Relaxed surfaces of Cu2ZnGeTe4 (I-4)

Miller indices refer to the conventional cell with roughly a = 6.1 Å, c = 12.2 Å. A slab's termination, or an adsorbate's site, needn't be the most stable one. Unless it was free, the lattice is the bulk crystal's, which may come from another functional.

A (100) slab (8 Cu, 4 Ge, 16 Te and 4 Zn atoms), relaxed in r2SCAN+rVV10:
32
Lattice="5.9481 0 0 0 11.7884 0 0 0 26.2428" pbc="T T F"
Te 4.988 10.833 6.933
Te 1.014 1.076 7.092
Ge 5.422 3.055 8.323
Zn 3.068 0.043 8.525
Cu 5.576 9.413 8.845
Cu 2.888 5.832 9.368
Te 1.37 4.086 10.009
Te 4.578 7.433 9.999
Te 1.595 10.289 10.101
Te 4.423 1.458 10.214
Zn 0.068 5.759 11.523
Cu 0.032 11.719 11.516
Cu 2.918 2.863 11.683
Ge 3.026 8.787 11.693
Te 1.462 1.331 13.092
Te 4.33 4.432 13.104
Te 4.592 10.326 13.139
Te 1.512 7.225 13.151
Ge 5.896 2.893 14.55
Cu 0.056 8.758 14.56
Cu 2.942 5.825 14.727
Zn 2.906 11.653 14.72
Te 4.499 7.352 16.029
Te 1.379 4.395 16.141
Te 4.345 1.539 16.244
Te 1.604 9.98 16.233
Cu 0.086 11.726 16.875
Cu 3.346 3.519 17.398
Zn 5.855 5.938 17.718
Ge 3.501 8.949 17.92
Te 1.96 6.97 19.151
Te 3.934 4.939 19.31

A (110) slab (6 Cu, 3 Ge, 12 Te and 3 Zn atoms), relaxed in r2SCAN+rVV10 with the first 8 atoms held:
24
Lattice="7.241 0 0 -2.3549 6.8473 0 0 0 24.8361" pbc="T T F"
Te 3.626 2.557 11.336
Cu 3.62 0 11.379
Ge -1.177 3.424 11.379
Te -1.151 6.01 11.422
Cu 0 0 13.482
Te 0.003 2.528 13.5
Zn 2.443 3.424 13.482
Te 2.496 6.022 13.464
Te -1.232 6.125 6.908
Te 3.482 2.756 7.026
Ge 3.602 0.16 7.12
Cu 5.674 3.763 7.696
Te 0.086 2.619 9.217
Zn -2.313 6.81 9.186
Cu 2.494 3.493 9.256
Te 2.416 6.02 9.271
Te -1.201 5.9 15.536
Ge 3.588 0.015 15.637
Te 3.704 2.641 15.643
Cu -1.031 3.32 15.783
Cu 1.981 3.596 17.14
Zn 6.948 0.403 17.196
Te 2.357 6.005 17.793
Te -0.124 2.723 18.087

A (102) slab (10 Cu, 5 Ge, 20 Te and 5 Zn atoms), relaxed in r2SCAN+rVV10 with the first 8 atoms held:
40
Lattice="5.9481 0 0 0 16.7477 0 0 0 22.6945" pbc="T T F"
Te 1.469 0.007 11.317
Te 1.53 4.186 11.345
Cu 2.974 2.074 11.352
Cu 2.974 6.261 11.352
Te 1.505 8.319 11.378
Ge 2.974 10.448 11.352
Te 1.444 12.534 11.37
Zn 2.974 14.635 11.352
Te 1.525 8.397 6.844
Te 1.289 4.18 7
Te 1.262 12.613 6.999
Ge 3.049 14.545 6.958
Te 1.328 16.587 6.974
Cu 2.529 6.271 7.642
Zn 2.509 1.993 7.657
Cu 2.484 10.549 7.656
Zn 0.213 8.398 9.031
Ge 5.89 4.204 9.229
Te 4.479 10.502 9.156
Cu 0.045 12.576 9.239
Te 4.489 14.625 9.23
Cu 0.065 16.653 9.188
Te 4.489 1.962 9.3
Te 4.419 6.375 9.259
Te 4.414 6.317 13.411
Te 4.395 2.13 13.471
Cu 0.013 8.333 13.453
Te 4.545 10.476 13.487
Te 4.477 14.507 13.503
Ge 5.922 16.723 13.523
Zn 0.064 4.244 13.557
Cu 0.181 12.525 13.637
Cu 2.489 14.601 15.019
Cu 2.508 2.093 15.085
Zn 2.457 10.446 15.072
Te 1.279 8.235 15.673
Te 1.323 16.721 15.708
Te 1.427 4.234 15.759
Ge 3.132 6.314 15.782
Te 1.347 12.562 15.883

A (114) slab (10 Cu, 5 Ge, 20 Te and 5 Zn atoms), relaxed in r2SCAN+rVV10 with the first 16 atoms held:
40
Lattice="8.4119 0 0 4.2059 10.2714 0 0 0 25.1442" pbc="T T F"
Te 4.224 9.364 10.724
Zn 4.206 6.765 10.755
Cu 8.412 6.765 10.755
Te 8.394 9.293 10.773
Te 2.146 2.464 11.978
Te 6.266 2.494 11.957
Cu 6.309 10.178 11.961
Ge 10.515 10.178 11.961
Te 8.43 5.919 13.137
Cu 4.206 3.32 13.168
Zn 8.412 3.32 13.168
Te 4.188 5.848 13.187
Ge 6.309 6.734 14.375
Cu 10.515 6.734 14.375
Te 6.266 9.32 14.371
Te 10.558 9.291 14.391
Te 10.494 9.622 6.704
Te 6.358 9.499 7.042
Ge 5.185 7.267 7.477
Cu 11.274 7.572 7.815
Te 4.227 2.606 8.139
Te 8.329 2.371 8.167
Cu 4.115 10.033 8.225
Zn 8.581 10.242 8.319
Ge 2.052 3.215 9.427
Cu 6.311 3.282 9.48
Te 6.361 5.906 9.519
Te 10.442 5.903 9.528
Te 8.481 2.379 15.623
Te 4.065 2.457 15.568
Cu 4.244 10.052 15.73
Zn 8.357 10.092 15.751
Cu 6.281 3.388 16.155
Te 6.345 5.786 16.84
Te 10.439 6.005 16.838
Ge 2.085 3.226 17.277
Zn 4.223 7.193 17.386
Cu 8.339 7.206 17.438
Te 7.714 9.434 18.249
Te 4.847 9.516 18.189

A (121) slab (8 Cu, 4 Ge, 16 Te and 4 Zn atoms), relaxed in r2SCAN+rVV10 with the first 12 atoms held:
32
Lattice="7.241 0 0 0.0881 11.0988 0 0 0 24.3466" pbc="T T F"
Te 6.037 1.555 10.372
Cu 3.62 0.797 10.73
Te 4.833 5.532 11.082
Cu 2.443 4.762 11.378
Te 3.703 9.546 11.739
Ge 1.266 8.727 12.027
Te 2.44 2.416 12.32
Zn 7.241 1.594 12.676
Te 1.239 6.317 12.967
Cu 6.064 5.559 13.324
Te 7.276 10.295 13.677
Cu 4.886 9.524 13.973
Te 4.724 4.594 7.154
Te 3.944 7.373 7.519
Zn 2.776 3.047 8.076
Te 2.786 0.57 8.23
Cu 1.763 7.239 8.632
Te 1.234 4.832 9.106
Cu 0.594 0.228 9.304
Ge 6.044 4.008 9.424
Te 0.13 8.856 9.639
Zn 4.852 7.897 9.971
Te 5.969 3.162 14.293
Ge 3.514 2.269 14.72
Te 4.869 7.198 14.901
Zn 2.469 6.285 15.377
Cu 1.699 9.886 15.505
Te 3.873 11.04 15.801
Cu 0.142 4.035 16.108
Te 2.563 3.907 16.528
Ge 6.62 6.204 16.554
Te 1.245 7.941 17.039

A (114) slab (10 Cu, 5 Ge, 20 Te and 5 Zn atoms), relaxed in r2SCAN+rVV10 with the first 12 atoms held:
40
Lattice="8.4119 0 0 4.2059 10.2714 0 0 0 26.3322" pbc="T T F"
Te 2.146 2.464 11.978
Te 6.266 2.494 11.957
Cu 6.309 10.178 11.961
Ge 10.515 10.178 11.961
Te 8.43 5.919 13.137
Cu 4.206 3.32 13.168
Zn 8.412 3.32 13.168
Te 4.188 5.848 13.187
Ge 6.309 6.734 14.375
Cu 10.515 6.734 14.375
Te 6.266 9.32 14.371
Te 10.558 9.291 14.391
Te 10.236 9.109 7.125
Te 6.156 9.419 7.323
Zn 4.171 0.358 8.087
Te 8.36 2.371 8.058
Te 4.228 2.885 8.106
Ge 7.93 7.706 8.227
Cu 12.235 10.106 8.349
Te 6.381 5.743 9.405
Cu 6.404 3.154 9.49
Ge 2.014 3.264 9.463
Te 10.483 5.875 9.476
Zn 4.272 6.671 10.677
Cu 8.366 6.857 10.651
Te 4.251 9.317 10.724
Te 8.343 9.444 10.702
Te 8.416 2.369 15.609
Te 4.052 2.47 15.555
Cu 4.206 10.032 15.74
Zn 8.478 10.139 15.805
Cu 6.253 3.444 16.191
Te 10.327 5.796 16.756
Te 6.253 5.849 16.883
Cu 6.251 9.484 17.113
Ge 2.046 3.093 17.287
Zn 4.008 7.114 17.427
Cu 8.326 7.155 17.454
Te 3.988 9.483 18.232
Te 8.459 9.447 18.308

A (114) slab (10 Cu, 5 Ge, 20 Te and 5 Zn atoms), relaxed in r2SCAN+rVV10 with the first 12 atoms held:
40
Lattice="8.4119 0 0 4.2059 10.2714 0 0 0 26.3322" pbc="T T F"
Te 2.146 2.464 11.978
Te 6.266 2.494 11.957
Cu 6.309 10.178 11.961
Ge 10.515 10.178 11.961
Te 8.43 5.919 13.137
Cu 4.206 3.32 13.168
Zn 8.412 3.32 13.168
Te 4.188 5.848 13.187
Ge 6.309 6.734 14.375
Cu 10.515 6.734 14.375
Te 6.266 9.32 14.371
Te 10.558 9.291 14.391
Te 10.232 9.11 7.125
Te 6.155 9.412 7.321
Zn 4.171 0.333 8.129
Te 8.348 2.351 8.078
Te 4.221 2.863 8.115
Ge 7.92 7.685 8.206
Cu 12.237 10.076 8.35
Te 6.36 5.739 9.401
Cu 6.393 3.156 9.491
Ge 2.007 3.252 9.464
Te 10.463 5.864 9.47
Cu 8.35 6.843 10.642
Zn 4.25 6.661 10.67
Te 4.253 9.31 10.728
Te 8.343 9.428 10.711
Te 8.425 2.374 15.614
Te 4.056 2.483 15.558
Cu 4.221 10.033 15.746
Zn 8.482 10.157 15.792
Cu 6.258 3.44 16.199
Te 10.328 5.83 16.767
Te 6.255 5.853 16.883
Cu 6.291 9.399 17.098
Ge 2.043 3.123 17.278
Zn 4.016 7.127 17.447
Cu 8.306 7.189 17.444
Te 4.029 9.504 18.24
Te 8.501 9.472 18.304

A (121) slab (12 Cu, 6 Ge, 24 Te and 6 Zn atoms), relaxed in r2SCAN+rVV10 with the first 20 atoms held:
48
Lattice="7.241 0 0 0.0881 11.0988 0 0 0 29.5362" pbc="T T F"
Te 3.703 9.546 11.739
Ge 1.266 8.727 12.027
Te 2.44 2.416 12.32
Zn 7.241 1.594 12.676
Te 1.239 6.317 12.967
Cu 6.064 5.559 13.324
Te 7.276 10.295 13.677
Cu 4.886 9.524 13.973
Te 6.058 3.209 14.333
Ge 3.62 2.391 14.622
Te 4.883 7.178 14.914
Zn 2.443 6.356 15.27
Te 3.682 11.079 15.562
Cu 1.266 10.321 15.919
Te 2.39 3.958 16.272
Cu 7.241 3.188 16.568
Te 1.26 7.971 16.928
Ge 6.064 7.153 17.217
Te 7.238 0.841 17.509
Zn 4.798 0.019 17.865
Te 4.679 4.564 7.248
Te 3.92 7.34 7.559
Te 2.695 0.544 8.092
Zn 2.696 3.029 8.111
Cu 1.735 7.227 8.665
Te 1.147 4.826 9.103
Cu 0.569 0.24 9.301
Ge 5.959 4.018 9.547
Te 0.114 8.861 9.653
Zn 4.848 7.894 9.986
Te 5.95 1.506 10.335
Cu 3.429 0.756 10.561
Te 4.769 5.595 11.207
Cu 2.383 4.761 11.334
Te 6.068 4.715 18.208
Cu 3.619 4.024 18.573
Te 4.776 8.727 18.873
Cu 2.322 8.109 19.248
Te 3.51 1.603 19.47
Ge 1.054 0.727 19.923
Te 2.417 5.71 20.09
Zn 0.049 4.761 20.607
Cu 6.442 8.364 20.704
Te 1.351 9.541 21.088
Cu 4.918 2.516 21.272
Te 0.096 2.373 21.715
Ge 4.168 4.685 21.72
Te 6.034 6.411 22.246

A (211) slab (12 Cu, 6 Ge, 24 Te and 6 Zn atoms), relaxed in r2SCAN+rVV10 with the first 19 atoms held:
48
Lattice="7.241 0 0 -0.0881 11.0988 0 0 0 29.5096" pbc="T T F"
Cu 4.798 1.574 11.671
Te 2.408 2.331 12
Ge 3.532 8.708 12.32
Te 1.095 9.493 12.688
Zn 2.355 4.743 12.968
Te 7.156 5.578 13.291
Cu 1.177 0.778 13.617
Te 6.002 1.568 13.894
Cu 7.153 7.911 14.266
Te 4.763 8.668 14.595
Ge 5.975 3.946 14.914
Te 3.538 4.731 15.283
Zn 4.71 11.079 15.563
Te 2.358 0.816 15.886
Cu 3.532 7.114 16.212
Te 1.116 7.905 16.489
Cu 2.355 3.149 16.861
Te 7.206 3.906 17.19
Ge 1.089 10.282 17.509
Te 3.502 8.066 7.115
Te 2.181 3.983 7.792
Ge 5.304 6.461 7.871
Zn 4.664 4.149 8.266
Te 1.116 0.032 8.432
Cu 3.202 9.935 8.748
Cu 2.563 6.351 8.835
Te 0.079 7.139 9.377
Ge 1.28 2.342 9.625
Te 6.048 3.126 10.132
Zn 0.005 9.588 10.294
Te 4.746 10.346 10.665
Cu 6.026 5.568 10.969
Te 3.559 6.308 11.226
Te 5.859 11.084 17.959
Zn -0.051 6.324 18.228
Te 4.75 7.238 18.366
Cu 6.11 2.358 18.999
Te 3.623 3.156 19.104
Cu 4.792 9.437 19.62
Te 2.314 10.328 19.837
Ge 3.611 5.624 20.046
Zn 1.763 1.792 20.293
Te 1.162 6.367 20.551
Cu 0.546 8.824 20.819
Cu 6.764 4.684 21.425
Te 6.849 2.215 21.454
Te 5.619 8.922 21.964
Te 4.927 6.116 22.286

A (100) slab (12 Cu, 6 Ge, 24 Te and 6 Zn atoms), relaxed in r2SCAN+rVV10 with the first 20 atoms held:
48
Lattice="5.9481 0 0 0 11.7884 0 0 0 32.1909" pbc="T T F"
Te 1.469 1.466 13.078
Te 4.418 4.428 13.139
Te 4.504 10.322 13.104
Te 1.505 7.36 13.165
Zn 2.974 0 14.608
Ge 0 2.947 14.608
Cu 2.974 5.894 14.608
Cu 0 8.841 14.608
Te 4.479 1.466 16.139
Te 1.53 4.428 16.078
Te 4.443 7.36 16.052
Te 1.444 10.322 16.113
Cu 0 0 17.582
Cu 2.974 2.947 17.582
Zn 0 5.894 17.582
Ge 2.974 8.841 17.582
Te 1.469 1.466 19.026
Te 4.418 4.428 19.087
Te 1.505 7.36 19.113
Te 4.504 10.322 19.052
Te 4.962 10.918 6.919
Te 0.992 1.164 7.084
Ge 5.417 3.133 8.356
Zn 3.045 0.129 8.514
Cu 5.551 9.481 8.82
Cu 2.943 5.855 9.311
Te 1.384 4.178 10.018
Te 4.592 7.476 9.981
Te 1.549 10.391 10.086
Te 4.423 1.506 10.219
Zn 0.089 5.833 11.571
Ge 2.98 8.839 11.604
Cu 0.009 11.781 11.584
Cu 2.951 2.953 11.663
Cu 0.023 8.847 20.528
Ge 5.942 2.945 20.587
Cu 2.965 5.887 20.607
Zn 2.885 11.727 20.62
Te 4.499 7.401 21.972
Te 1.425 4.497 22.105
Te 4.33 1.582 22.21
Te 1.59 10.073 22.173
Cu 0.031 11.749 22.88
Cu 3.372 3.587 23.371
Zn 5.877 6.023 23.677
Ge 3.505 9.027 23.835
Te 1.982 7.059 25.107
Te 3.96 5.024 25.272

A (100) slab with CO added as an adsorbate (1 C, 6 Cu, 3 Ge, 1 O, 12 Te and 3 Zn atoms), relaxed in RPBE with the first 14 atoms held:
26
Lattice="6.1683 0 0 0 12.2825 0 0 0 23.6493" pbc="T T F"
Te 5.193 11.222 5.804
Te 1.066 0.968 5.901
Ge 5.774 3.066 7.19
Zn 3.204 12.275 7.422
Cu 5.791 9.738 7.738
Cu 2.966 6.127 8.263
Te 4.717 7.723 8.949
Te 1.452 4.329 8.962
Te 1.573 10.762 9.038
Te 4.621 1.509 9.102
Cu 3.084 2.994 10.575
Zn 0 5.95 10.575
Ge 3.084 9.195 10.575
Cu 0 12.246 10.575
Te 1.536 1.52 12.03
Te 4.613 10.735 12.105
Te 4.597 4.451 12.188
Te 1.569 7.625 12.207
Cu 0.424 9.659 13.334
Cu 3.28 6.158 13.568
Zn 2.964 12.274 13.694
Ge 0.318 3.105 13.882
Te 5.106 0.961 15.2
Te 0.965 11.188 15.268
C 3.324 6.388 15.398
O 3.389 6.547 16.535
